Computed properties of CoAu3Al6 (P3m1)

The starting structure is a guess, made by putting other elements into another crystal's structure, and relaxing or resizing it with learned potentials.

How was it computed?
We optimised the atoms and lattice with plane-wave r2SCAN in our DFT code, keeping the symmetry. For comparison we relaxed it with PBEsol (our DFT code) and the machine-learned potential MACE-MPA-0.

Computing times, on virtual CPUs of a shared AMD EPYC server
Method | k-points | One run
r2SCAN (our DFT code) | 9×9×3 | 43 s on 1 CPU
r2SCAN (VASP) | 9×9×3 | not given
PBEsol (our DFT code) | 9×9×3 | 23 s on 1 CPU
r2SCAN (our DFT code, second run) | 9×9×3 | 36 s on 1 CPU
HSE06 (our DFT code) | 9×9×3 | 54 s on 6 CPUs
MACE-MPA-0 | n/a | under 1 s on 1 CPU
One run is the wall time to compute the 10-atom cell from scratch, at fixed geometry with those k-points, plus any analysis of its bands, orbitals and charges, which differs between methods.

The properties listed below are for a state with no moment on Co. The density of states is a broadened average over interpolated bands, and can be 20% or more from the value at the Fermi level itself.

Where are the atoms?
The crystal is trigonal (P3m1). Its primitive cell in extended XYZ format, in Å:
10
Lattice="4.2384 0 0 -2.1192 3.6705 0 0 0 10.4588" pbc="T T T"
Al 0 0 2.465
Al 0 0 8.101
Al 0 2.447 4.152
Al 0 2.447 9.53
Al 2.119 1.224 0.335
Al 2.119 1.224 6.054
Co 0 0 0.002
Au 0 0 4.998
Au 0 2.447 1.634
Au 0 2.447 7.013

What does the calculation predict?
Property | Method and value
Formation energy (eV/atom) | r2SCAN gives −0.414, PBEsol gives −0.430, MACE-MPA-0 gives −0.408
Volume per atom (Å³) | r2SCAN gives 16.27, PBEsol gives 16.19, MACE-MPA-0 gives 16.50
Bulk modulus (GPa) | PBEsol gives 128, MACE-MPA-0 gives 121
Density of states at E_F (states/eV per atom) | r2SCAN gives 0.18, PBEsol gives 0.21
Shear modulus (GPa) | PBEsol gives 55, MACE-MPA-0 gives 43

It has no band gap in r2SCAN. It has none in HSE06 either. The force field EAM disagrees on the volume per atom, giving 18.19 Å³.

What is known of its stability?
At 0 K, PBEsol finds no imaginary vibration at the zone centre.